Relaxed structures: Fm-3m SrF2(111) on P-3m1 Ge2Sb2Te5(0001)

1 cell of SrF2(111) on 1 of Ge2Sb2Te5(0001), with [01-1] along [11-20]; the film is strained by +3.9% and +3.9% in the plane and −3.3% along its normal. The learned potential PET-MAD placed the film on the substrate, for up to three pairs of terminations. DFT then relaxed up to 6 Å on each side of the interface, with the rest of the substrate held and the rest of the film rigid, and the same atoms of each slab alone.

The interface (12 F, 4 Ge, 4 Sb, 6 Sr and 10 Te atoms), relaxed in r2SCAN+rVV10:
36
Lattice="4.2433 0 0 -2.1216 3.6748 0 0 0 67.2" pbc="T T F"
Te 2.125 1.227 7.616
Sb 0.006 0.004 9.322
Te 0.002 2.452 11.338
Ge 2.122 1.225 12.998
Te 0 0 14.716
Ge 0 2.45 16.435
Te 2.122 1.225 18.095
Sb 0 0 20.124
Te 0 2.45 21.826
Te 2.122 1.225 24.937
Sb 0 0 26.64
Te 0 2.45 28.669
Ge 2.122 1.225 30.328
Te 0 0 32.047
Ge 0 2.45 33.766
Te 2.142 1.217 35.442
Sb 2.099 3.671 37.452
Te 0.014 2.436 39.145
F 2.193 1.367 42.037
Sr 0.071 2.594 42.775
F 0.071 0.143 43.536
F 0.07 2.592 45.209
Sr 0.07 0.142 45.976
F 2.191 1.367 46.734
F 0.069 0.142 48.434
Sr 2.191 1.367 49.196
F 0.07 2.592 49.958
F 2.191 1.367 51.658
Sr 0.069 2.592 52.419
F 0.07 0.142 53.182
F 0.069 2.592 54.881
Sr 0.066 0.136 55.645
F 2.19 1.368 56.415
F 0.07 0.144 58.086
Sr 2.192 1.365 58.852
F 0.069 2.595 59.578

The strained slab of Fm-3m SrF2(111) alone (12 F and 6 Sr atoms), relaxed in r2SCAN+rVV10:
18
Lattice="4.2433 0 0 -2.1216 3.6748 0 0 0 30.72" pbc="T T F"
F 2.193 1.362 6.59
Sr 0.066 2.585 7.316
F 0.068 0.138 8.083
F 0.07 2.589 9.752
Sr 0.068 0.136 10.523
F 2.19 1.364 11.286
F 0.068 0.139 12.986
Sr 2.19 1.364 13.748
F 0.069 2.589 14.51
F 2.19 1.364 16.21
Sr 0.068 2.589 16.971
F 0.069 0.139 17.734
F 0.068 2.589 19.434
Sr 0.065 0.133 20.198
F 2.189 1.365 20.967
F 0.069 0.141 22.639
Sr 2.191 1.362 23.404
F 0.067 2.592 24.13
